Relaxed structures: amorphous Ca70Zr22La8

A learned potential made each cell by melting and quenching, and DFT then relaxed it at 0 K.

A cell of the glass, with its volume free (70 Ca, 8 La and 22 Zr atoms), relaxed in r2SCAN:
100
Lattice="15.6258 0 0 0 15.6258 0 0 0 15.6258" pbc="T T T"
Ca 10.025 12.092 0.169
Ca 8.642 6.754 0.309
Ca 8.698 2.633 1.271
Ca 11.64 4.9 1.686
Ca 11.085 9.066 1.716
Ca 5.551 4.89 1.833
Ca 7.234 14.588 1.927
Ca 10.89 15.213 2.138
Ca 14.004 1.781 2.152
Ca 1.259 4.47 2.213
Ca 3.679 1.367 2.322
Ca 14.387 7.339 2.319
Ca 0.741 14.187 2.285
Ca 3.289 7.864 2.568
Ca 7.137 8.997 2.927
Ca 0.697 10.483 2.936
Ca 4.555 11.935 3.078
Ca 12.881 12.289 3.162
Ca 8.408 5.495 4.24
Ca 6.666 2.057 4.449
La 9.366 11.532 4.37
Ca 10.57 2.133 4.664
Ca 13.614 4.524 5.018
Ca 0.86 1.802 5.122
Ca 3.75 4.286 5.124
Ca 11.017 7.617 5.148
Ca 13.354 15.29 5.334
Ca 1.02 6.838 5.446
Zr 10.199 14.326 5.445
Ca 3.264 14.537 5.551
Ca 14.016 9.486 5.665
Ca 6.912 14.308 5.686
Ca 5.354 7.626 5.8
Ca 2.622 10.287 5.974
Ca -0.001 12.799 6.319
La 6.093 11.054 6.597
Zr 11.973 12.249 6.714
Zr 8.444 9.284 7.021
Ca 6.935 4.591 7.529
Zr 9.116 12.28 7.508
Ca 8.493 1.192 7.698
Ca 10.798 4.177 7.707
Zr 11.241 9.526 8.033
Ca 4.212 2.075 8.148
Ca 0.218 4.148 8.093
Ca 13.216 1.63 8.157
Zr 9.543 7.014 8.295
Ca 13.208 6.838 8.396
Zr 10.977 14.628 8.375
Ca 3.224 6.016 8.54
Ca 1.023 0.317 8.64
Zr 13.808 10.986 8.795
Ca 0.746 8.798 8.863
Ca 4.977 14.045 8.998
La 4.237 10.265 9.211
Zr 13.519 13.891 9.199
Ca 6.434 7.712 9.291
Zr 7.18 11.602 9.825
Ca 1.283 12.545 9.865
Zr 11.043 11.881 9.987
Zr 8.609 14.087 9.976
Zr 8.733 4.838 10.248
Zr 9.166 9.383 10.37
Ca 10.526 1.532 10.816
Zr 12.452 9.211 10.878
Ca 7.003 1.451 11.002
Ca 12.834 4.158 11.158
Zr 10.701 6.848 11.249
Ca 5.207 4.409 11.327
Ca 1.39 3.371 11.449
Ca 15.295 6.609 11.583
Zr 13.879 12.258 11.559
Zr 11.435 14.12 11.728
Ca 14.398 0.47 11.766
Ca 3.304 0.262 11.898
Ca 3.277 7.711 11.88
Zr 6.696 9.872 12.175
La 7.641 6.863 12.334
La 4.048 11.332 12.312
La 0.163 9.979 12.436
Zr 8.954 12.078 12.414
La 6.307 13.616 12.512
Zr 11.727 11.257 13.052
Ca 9.455 4.097 13.415
Zr 9.561 9.218 13.364
Ca 0.899 13.384 13.641
Ca 12.526 7.494 14.126
Ca 9.145 15.377 14.07
Ca 12.112 1.896 14.525
Ca 3.078 4.647 14.547
Ca 5.771 1.953 14.586
Ca 14.712 4.489 14.74
Ca 5.146 7.91 14.924
Ca 13.115 14.07 14.861
Ca 1.068 1.31 15
La 1.032 7.695 15.024
Ca 6.678 11.166 15.342
Ca 4.056 14.197 15.424
Ca 14.16 10.634 15.544
Ca 2.711 10.754 15.562

A cell of the glass, with its volume free (70 Ca, 8 La and 22 Zr atoms), relaxed in r2SCAN:
100
Lattice="15.6344 0 0 0 15.6344 0 0 0 15.6344" pbc="T T T"
Ca 6.931 0.716 0.069
Ca 4.348 10.97 0.08
Ca 7.824 9.663 0.448
Ca 3.579 14.661 0.426
Ca 13.925 14.847 0.358
Ca 10.638 11.983 0.472
Ca 11.982 5.64 0.7
Ca 1.33 1.877 0.917
Ca 14.265 8.675 0.888
Ca 0.958 12.047 0.896
Ca 9.566 2.949 1.502
Ca 4.907 7.38 1.701
Ca 5.675 3.563 2.147
Ca 6.896 13.319 2.228
Ca 15.457 5.276 2.314
Ca 10.396 15.136 2.269
Ca 13.353 2.11 2.703
Ca 8.349 6.594 2.699
Ca 11.167 8.733 2.943
Ca 13.454 11.726 2.917
Ca 1.887 9.048 3.028
Ca 0.399 14.601 3.568
Zr 7.583 0.747 3.743
Ca 4.225 0.555 3.906
Ca 9.622 11.823 4.014
Ca 3.569 12.494 3.959
Ca 2.861 5.258 4.119
Ca 6.342 9.962 4.103
Ca 11.535 5.007 4.415
Zr 8.007 3.804 4.682
Ca 14.428 7.674 4.929
Zr 10.157 1.701 4.995
Ca 12.486 14.56 5.143
Ca 1.1 2.085 5.178
La 5.809 6.68 5.586
Zr 6.503 14.015 5.696
Zr 9.171 14.639 5.749
Ca 0.264 11.361 5.817
Zr 5.017 3.272 6.019
Ca 9.376 7.426 6.419
Ca 2.729 8.49 6.547
Ca 12.289 10.455 6.519
Zr 7.497 1.543 6.588
Ca 13.256 2.456 6.677
Zr 9.831 3.549 7.247
Ca 8.435 11.139 7.192
Zr 4.717 0.349 7.337
La 0.877 5.102 7.288
Ca 4.929 11.515 7.295
Zr 7.202 4.724 7.428
La 2.291 14.383 7.385
Zr 10.277 0.648 7.939
Ca 14.39 14.141 8.034
Zr 2.752 2.461 8.13
Ca 12.43 5.878 8.116
La 3.912 5.448 8.265
Ca 15.065 8.382 8.607
Zr 7.296 15.033 8.613
Ca 10.964 13.139 8.791
Zr 5.682 2.553 9.046
Ca 6.204 8.289 9.057
Ca 1.957 11.131 9.231
Ca 15.557 1.555 9.361
Zr 8.517 2.156 9.698
Zr 4.524 13.636 9.771
Ca 9.068 5.678 10.008
Ca 11.168 9.051 9.951
Zr 3.581 0.641 10.35
Ca 11.798 2.384 10.426
Ca 14.17 11.505 10.417
La 7.557 12.533 10.363
Ca 14.842 4.874 10.649
Zr 1.403 14.115 10.813
Zr 9.375 15.277 10.893
Ca 2.304 7.662 10.996
La 2.6 3.958 11.289
Zr 6.427 0.024 11.492
Ca 6.025 4.879 11.543
Ca 4.774 10.806 11.641
Ca 13.43 14.852 11.884
Ca 8.206 8.987 12.228
Ca 10.625 12.012 12.311
Ca 14.347 8.313 12.441
Ca 11.539 5.616 12.532
Zr 3.758 14.11 12.627
La 0.767 1.503 12.751
Ca 1.536 11.291 12.892
Ca 8.763 2.6 12.978
La 4.352 1.719 13.351
Ca 5.079 7.804 13.566
Zr 0.948 14.461 13.804
Ca 7.097 13.049 13.908
Ca 15.372 5.078 14.226
Ca 13.824 11.742 14.184
Ca 10.294 15.194 14.221
Ca 12.74 2.383 14.349
Ca 11.138 8.758 14.45
Ca 8.079 5.828 14.754
Ca 1.782 8.176 14.944
Ca 3.439 4.757 14.992

A cell of the glass, with its volume free (70 Ca, 8 La and 22 Zr atoms), relaxed in r2SCAN:
100
Lattice="15.6782 0 0 0 15.6782 0 0 0 15.6782" pbc="T T T"
Ca 9.196 2.832 0.062
Ca 0.477 6.598 0.183
Ca 8.614 14.89 0.175
Ca 9.864 11.121 0.394
Ca 15.185 0.913 0.861
Ca 12.971 13.129 0.855
Ca 5.432 1.595 0.999
Ca 13.044 4.125 0.994
Ca 14.06 9.508 1.141
Ca 0.933 12.775 1.526
Ca 3.915 6.302 1.617
Ca 5.314 13.088 1.553
Ca 10.774 7.724 1.717
Ca 3.29 9.904 2.364
Ca 7.429 5.756 2.513
Ca 11.25 0.445 2.666
Ca 2.317 0.567 2.951
Ca 0.724 4.026 3.156
Ca 7.65 9.777 3.188
Ca 8.551 13.534 3.747
Ca 7.909 1.819 3.764
Ca 10.667 4.343 3.913
Ca 11.717 11.073 3.868
Ca 13.686 6.816 3.974
Ca 14.512 14.44 4.038
Ca 4.379 3.641 4.28
Ca 15.482 10.422 4.341
Ca 13.564 2.202 4.681
Ca 2.293 13.134 4.9
Ca 5.24 15.352 4.886
Ca 1.788 7.133 4.953
Ca 9.836 7.699 5.277
Ca 5.521 11.699 5.45
Ca 5.422 7.853 5.749
Ca 11.358 14.268 6.24
Ca 7.455 4.876 6.37
Ca 1.424 1.132 6.609
Ca 15.015 4.638 6.736
Ca 9.167 11.094 6.716
Ca 13.088 9.212 6.949
Ca 9.809 1.969 6.972
Ca 2.326 10.182 7.256
Ca 14.947 12.916 7.251
Ca 5.662 1.932 7.713
Ca 3.13 4.618 7.818
Ca 11.545 5.422 7.802
Ca 7.567 14.361 7.902
La 13.388 1.026 8.212
Ca 3.564 13.81 8.471
Ca 0.264 7.404 8.719
Ca 5.904 10.426 8.847
Ca 8.942 8.08 8.894
Ca 11.939 11.977 9.354
Zr 8.484 4.546 9.502
Ca 3.931 7.512 9.84
La 0.16 3.102 9.929
La 0.083 15.311 9.954
Zr 2.925 1.168 10.07
Zr 8.128 1.684 10.11
Zr 11 2.849 10.133
La 11.014 15.262 10.126
Ca 15.235 10.977 10.325
Ca 12.37 8.4 10.415
Ca 8.572 12.085 10.578
Zr 5.66 0.205 10.797
Zr 5.577 3.392 10.844
La 13.551 5.122 11.075
Ca 2.872 10.847 11.172
Zr 10.424 5.654 11.34
Zr 5.461 12.896 11.462
Ca 6.963 6.844 11.584
Zr 13.411 1.509 11.686
Ca 2.308 4.764 12.071
Zr 3.009 14.462 12.09
Zr 8.4 3.708 12.287
Ca 0.203 7.819 12.33
Zr 5.953 10.101 12.279
Zr 0.869 1.164 12.625
Zr 10.184 1.289 12.583
Zr 8.117 15.019 12.56
Zr 3.709 1.751 12.742
Ca 9.513 9.393 12.735
Ca 10.958 13.411 13.163
Zr 6.539 1.803 13.327
Zr 11.794 3.67 13.273
Ca 14.977 13.861 13.255
Ca 13.106 10.489 13.447
Zr 14.799 3.392 13.589
La 3.872 8.063 13.607
Zr 7.277 12.263 13.779
Zr 5.572 14.695 13.939
Ca 12.673 6.872 14.124
Zr 4.28 11.969 14.054
La 5.588 4.717 14.198
Ca 1.14 10.6 14.466
Ca 9.078 6.228 14.598
Ca 12.402 0.731 14.75
La 2.529 14.962 15.026
Ca 2.175 3.215 15.506
Ca 6.595 9.116 15.487

A cell of the glass, with its volume free (70 Ca, 8 La and 22 Zr atoms), relaxed in r2SCAN:
100
Lattice="15.6729 0 0 0 15.6729 0 0 0 15.6729" pbc="T T T"
Ca 15.127 0.511 0.074
Ca 13.08 3.65 0.39
Ca 5.616 11.209 0.381
Zr 8.374 13.784 0.355
Ca 12.976 10.029 0.46
Zr 10.067 0.886 0.979
Ca 7.724 6.367 1.174
Zr 5.412 14.389 1.202
Zr 7.823 2.982 1.368
Ca 15.341 12.881 1.374
Ca 14.829 6.826 1.522
Zr 10.073 11.511 1.939
La 4.532 4.536 1.962
La 2.528 0.089 2.078
Ca 4.036 8.42 2.163
Zr 5.116 1.595 2.419
Zr 7.589 0.126 2.67
Ca 0.752 3.108 2.692
La 2.957 12.233 2.716
Zr 10.327 14.128 2.674
La 12.822 0.757 2.996
Ca 10.55 4.173 2.996
Zr 7.404 12.73 2.973
Ca 11.102 8.226 3.153
Ca 7.505 9.352 3.211
Ca 12.922 12.06 3.727
Ca 0.128 9.717 3.873
Zr 7.237 3.275 4.05
Zr 9.841 1.067 4.135
Zr 4.952 14.314 4.245
Ca 1.911 6.248 4.308
La 15.58 15.085 4.406
Ca 13.74 5.686 4.704
Zr 4.107 3.195 4.874
Zr 5.447 11.423 4.889
Ca 5.903 6.42 5.002
Ca 9.764 11.373 5.246
Zr 2.777 0.52 5.481
Zr 6.273 1.038 5.558
La 3.743 9.261 5.666
Ca 2.26 12.632 6.099
Ca 12.301 2.49 6.232
Ca 9.501 5.771 6.214
Ca 11.803 14.601 6.217
La 7.656 14.003 6.301
Ca 12.295 8.877 6.52
Zr 8.926 2.223 6.568
Ca 0.514 3.099 6.567
Zr 6.445 3.712 6.981
Ca 14.342 11.909 7.122
Ca 7.4 9.246 7.229
Zr 4.546 14.913 7.369
Ca 0.539 8.31 7.451
Zr 4.05 2.108 7.708
Ca 3.33 5.409 7.78
Ca 12.788 5.528 8.245
Ca 0.654 15.237 8.173
Ca 4.916 11.761 8.354
Zr 6.949 1.03 8.451
Ca 10.39 11.565 8.945
Ca 10.284 0.073 9.271
Ca 4.04 8.554 9.502
Ca 6.677 6.043 9.613
Ca 10.163 7.741 9.577
Ca 9.41 3.591 9.739
Ca 13.649 2.044 9.802
Ca 1.278 11.757 9.845
Ca 0.097 5.661 10.144
Ca 13.801 9.238 10.061
Ca 7.22 13.748 10.055
Ca 1.796 2.363 10.275
Ca 13.184 13.566 10.373
Ca 3.638 14.759 10.637
La 5.481 2.278 10.748
Ca 7.468 10.032 11.284
Ca 3.479 5.31 11.706
Ca 12.122 5.045 11.973
Ca 1.549 8.546 11.98
Ca 0.202 15.252 12.234
Ca 4.054 11.189 12.319
Ca 8.403 0.924 12.381
Ca 11.358 9.656 12.639
Ca 9.852 13.098 12.665
Ca 8.56 6.654 12.785
Ca 12.194 0.922 13.136
Ca 15.481 3.437 13.236
Ca 14.843 11.607 13.181
Ca 6.02 14.041 13.472
Ca 14.389 7.345 13.606
Ca 5.119 7.898 14.025
Ca 6.094 4.048 14.114
Ca 3.378 1.599 14.33
Ca 9.713 3.532 14.426
Ca 2.46 13.486 14.7
Ca 8.728 9.91 15.099
Ca 2.059 5.743 15.16
Ca 11.189 6.822 15.449
Zr 6.886 0.908 15.508
Ca 12.013 13.624 15.534
Ca 1.458 9.69 15.563

A cell of the glass, with its volume free (70 Ca, 8 La and 22 Zr atoms), relaxed in r2SCAN:
100
Lattice="15.6639 0 0 0 15.6639 0 0 0 15.6639" pbc="T T T"
Ca 0.052 11.141 0.098
Ca 6.012 7.047 0.158
Ca 8.852 4.712 0.349
Ca 3.118 13.382 0.358
Ca 9.52 8.46 0.635
Ca 9.733 12.359 0.714
Ca 2.956 5.274 0.768
Ca 15.219 14.939 0.788
Ca 8.533 1.168 0.941
Ca 15.167 7.331 1.464
Ca 4.268 0.988 1.691
Ca 0.454 2.813 1.726
Ca 2.93 9.136 2.042
Ca 12.143 2.356 2.076
Zr 6.102 4.015 2.172
Ca 12.473 10.054 2.261
Ca 6.71 13.807 2.279
Ca 12.551 13.76 3.011
Ca 6.872 9.618 3.26
Zr 7.785 6.253 3.391
Zr 3.299 3.688 3.533
Ca 11.33 6.206 3.496
Zr 4.611 6.343 3.597
Zr 6.789 1.527 3.722
Zr 8.82 3.503 3.697
Ca 0.285 11.855 3.777
Zr 1.776 6.318 3.886
Ca 1.941 15.235 3.943
Ca 4.048 12.047 4.026
Ca 9.779 0.214 4.433
La 14.899 4.724 4.355
Ca 14.289 0.85 4.778
Ca 14.889 8.512 4.805
Ca 9.255 12.3 4.75
Zr 6.148 4.343 5.206
Zr 4.321 1.884 5.559
La 5.527 14.784 5.623
Zr 1.331 2.649 5.695
Ca 9.753 8.645 5.896
Ca 2.982 8.838 5.879
Ca 11.551 3.21 5.992
Zr 8.848 5.154 6.068
Ca 12.707 11.339 6.061
Zr 3.35 4.992 6.155
Zr 7.779 2.117 6.465
Ca 6.275 7.336 6.564
Zr 15.449 13.716 6.643
Zr 2.166 12.328 6.791
Ca 6.47 11.045 6.928
Zr 2.432 15.486 7.179
Ca 12.689 6.749 7.304
Ca 12.065 14.989 7.261
Ca 0.696 6.209 7.453
Zr 15.421 0.536 8.077
Ca 15.535 10.261 8.128
Ca 8.163 14.738 8.067
Zr 2.325 2.824 8.279
La 14.457 3.385 8.322
Zr 5.049 1.181 8.486
La 4.5 13.39 8.543
La 6.625 4.091 8.638
Ca 10.046 11.664 8.698
Ca 10.309 2.025 9.139
Ca 9.949 5.494 9.261
Zr 1.24 13.654 9.363
Ca 3.868 6.248 9.502
Ca 3.389 10.034 9.502
Ca 8.132 8.557 9.571
Ca 13.569 13.003 9.802
Zr 1.925 0.787 10.186
Ca 12.278 9.087 10.301
Ca 13.545 0.885 10.928
Zr 4.187 2.771 10.889
Ca 0.347 7.372 10.877
Ca 6.898 12.275 10.897
La 7.152 1.228 11.02
La 0.847 3.612 11.197
Ca 12.96 5.082 11.436
Ca 10.214 14.45 11.522
La 4.362 15.218 11.56
Ca 0.073 10.872 11.856
Ca 7.09 5.058 12.03
Ca 5.84 8.706 12.342
Ca 3.495 11.991 12.598
Ca 9.933 7.002 12.82
Ca 0.386 14.473 12.758
Ca 3.623 5.441 12.929
Ca 9.535 10.696 12.869
Ca 10.191 2.765 12.992
Ca 12.807 12.367 13.762
Ca 2.255 1.783 14.032
Ca 13.264 8.626 13.984
Ca 2.37 8.659 14.041
Ca 0.088 5.511 14.126
Ca 7.151 14.346 14.095
Ca 14.084 2.25 14.185
Ca 5.855 2.584 14.373
Ca 11.503 15.413 15.006
Ca 6.075 10.879 15.395
Ca 12.321 5.336 15.519

A cell of the glass, with its volume free (70 Ca, 8 La and 22 Zr atoms), relaxed in r2SCAN:
100
Lattice="15.6611 0 0 0 15.6611 0 0 0 15.6611" pbc="T T T"
Ca 9.089 5.185 0.051
Zr 5.179 15.603 0.108
Ca 3.296 2.696 1.101
Ca 15.099 1.818 1.259
Ca 11.227 14.782 1.406
Ca 4.05 6.715 1.766
Ca 14.355 9.755 1.808
Zr 4.979 10.2 1.785
Zr 5.933 13.286 1.83
Ca 15.009 13.575 1.764
Ca 0.321 5.869 2.073
Ca 11.845 6.779 2.108
La 2.862 14.486 2.058
La 2.191 10.876 2.277
Zr 7.59 0.254 2.376
Ca 10.398 10.086 2.472
Ca 10.33 2.632 2.717
Ca 6.683 3.988 2.73
Ca 7.793 7.576 2.746
Zr 8.814 13.18 2.769
Zr 7.072 11.037 3.593
La 4.763 1.045 3.808
Ca 13.147 0.493 4.302
Zr 4.361 11.673 4.322
Ca 12.32 12.522 4.26
Ca 13.61 4.237 4.435
Ca 3.458 4.671 4.725
Zr 9.776 15.14 4.74
Ca 1.646 8.198 4.779
Zr 6.569 14.031 4.762
Ca 1.04 1.715 4.97
Ca 13.23 8.335 5.149
Ca 5.222 8.533 5.075
Ca 10.094 5.74 5.212
Ca 0.202 11.547 5.287
La 7.767 1.498 5.508
La 2.869 14.16 5.585
Zr 9.338 12.501 5.741
La 9.321 9.301 6.054
Ca 6.634 5.233 6.437
Zr 6.557 11.689 6.661
Ca 11.078 2.468 6.758
Ca 0.591 5.091 6.95
Ca 14.743 14.588 7.074
Ca 4.614 2.054 7.412
Zr 5.098 14.246 7.612
Ca 12.432 11.141 7.716
Zr 8.011 14.226 7.693
Ca 3.321 11.022 7.839
Ca 11.264 14.652 7.849
Ca 12.789 5.856 8.095
Ca 15.487 8.719 8.136
Ca 3.37 6.907 8.359
Zr 8.944 11.425 8.542
Ca 14.347 2.365 8.588
Ca 6.69 8.682 8.828
Ca 2.196 15.631 8.807
La 9.248 5.232 8.908
Ca 8.203 1.698 9.128
Ca 10.634 8.463 9.453
Ca 0.058 12.134 9.463
Zr 6.362 12.395 9.636
Ca 5.809 4.306 10.145
Zr 5.997 15.213 10.313
Ca 2.137 3.355 10.362
Zr 8.728 13.956 10.782
Ca 15.608 6.195 10.909
Ca 15.118 15.239 11.036
Ca 11.269 1.194 11.072
Ca 12.136 12.934 11.096
Ca 1.847 9.511 11.313
Ca 3.277 13.316 11.308
Ca 13.453 9.497 11.466
Ca 11.814 5.521 11.909
Ca 7.971 7.181 11.944
Ca 9.19 10.853 11.986
Ca 4.06 6.704 12.129
Ca 5.519 10.315 12.228
Ca 8.495 3.796 12.424
Zr 7.828 0.67 12.596
Ca 14.593 2.809 12.612
Ca 4.59 1.558 12.692
Zr 6.499 13.861 13.029
Zr 9.741 14.066 13.324
Ca 0.068 11.936 13.798
Ca 1.622 4.776 14.233
Ca 13.369 15.205 14.192
Ca 1.64 0.013 14.253
Ca 14.62 7.624 14.396
Ca 10.723 8.273 14.45
La 5.698 4.49 14.597
Ca 10.408 1.763 14.654
Ca 2.558 8.785 14.949
Ca 3.894 12.367 14.874
Ca 11.971 11.741 14.982
Ca 6.568 8.172 15.064
Ca 7.968 11.496 15.444
Zr 6.986 2.113 15.463
Ca 12.981 4.383 15.456
Zr 8.141 14.948 15.458
